Relaxed crystal structures

NaTlBi2 (P4/mmm), relaxed in r2SCAN+rVV10:
{"group": "P4/mmm", "cell": {"a": 4.758, "c": 5.185}, "sites": [["Na", "1a", 0, 0, 0], ["Tl", "1c", 0.5, 0.5, 0], ["Bi", "2e", 0, 0.5, 0.5]]}

LiTlBi2 (P4/mmm), relaxed in r2SCAN+rVV10:
{"group": "P4/mmm", "cell": {"a": 4.725, "c": 5.009}, "sites": [["Li", "1a", 0, 0, 0], ["Tl", "1c", 0.5, 0.5, 0], ["Bi", "2e", 0, 0.5, 0.5]]}

LiTlBi2 (P4/mmm), relaxed in r2SCAN+rVV10:
{"group": "P4/mmm", "cell": {"a": 3.344, "c": 9.721}, "sites": [["Li", "1a", 0, 0, 0], ["Tl", "1b", 0, 0, 0.5], ["Bi", "2h", 0.5, 0.5, 0.2121]]}

NaPbBi2 (P4/mmm), relaxed in r2SCAN+rVV10:
{"group": "P4/mmm", "cell": {"a": 4.969, "c": 4.77}, "sites": [["Na", "1a", 0, 0, 0], ["Pb", "1c", 0.5, 0.5, 0], ["Bi", "2e", 0, 0.5, 0.5]]}

KPbBi2 (P4/mmm), relaxed in r2SCAN+rVV10:
{"group": "P4/mmm", "cell": {"a": 5.031, "c": 4.973}, "sites": [["K", "1a", 0, 0, 0], ["Pb", "1c", 0.5, 0.5, 0], ["Bi", "2e", 0, 0.5, 0.5]]}

NaHgBi2 (P4/mmm), relaxed in r2SCAN+rVV10:
{"group": "P4/mmm", "cell": {"a": 4.629, "c": 5.217}, "sites": [["Na", "1a", 0, 0, 0], ["Hg", "1c", 0.5, 0.5, 0], ["Bi", "2e", 0, 0.5, 0.5]]}

NaInBi2 (P4/mmm), relaxed in r2SCAN+rVV10:
{"group": "P4/mmm", "cell": {"a": 4.833, "c": 4.842}, "sites": [["Na", "1a", 0, 0, 0], ["In", "1c", 0.5, 0.5, 0], ["Bi", "2e", 0, 0.5, 0.5]]}

NaTlBi2 (P4/mmm), relaxed in r2SCAN+rVV10:
{"group": "P4/mmm", "cell": {"a": 3.365, "c": 10.472}, "sites": [["Na", "1a", 0, 0, 0], ["Tl", "1b", 0, 0, 0.5], ["Bi", "2h", 0.5, 0.5, 0.2354]]}

NaTlBi2 (I4/mmm), relaxed in r2SCAN+rVV10:
{"group": "I4/mmm", "cell": {"a": 4.743, "c": 10.487}, "sites": [["Na", "2a", 0, 0, 0], ["Tl", "2b", 0, 0, 0.5], ["Bi", "4d", 0, 0.5, 0.25]]}
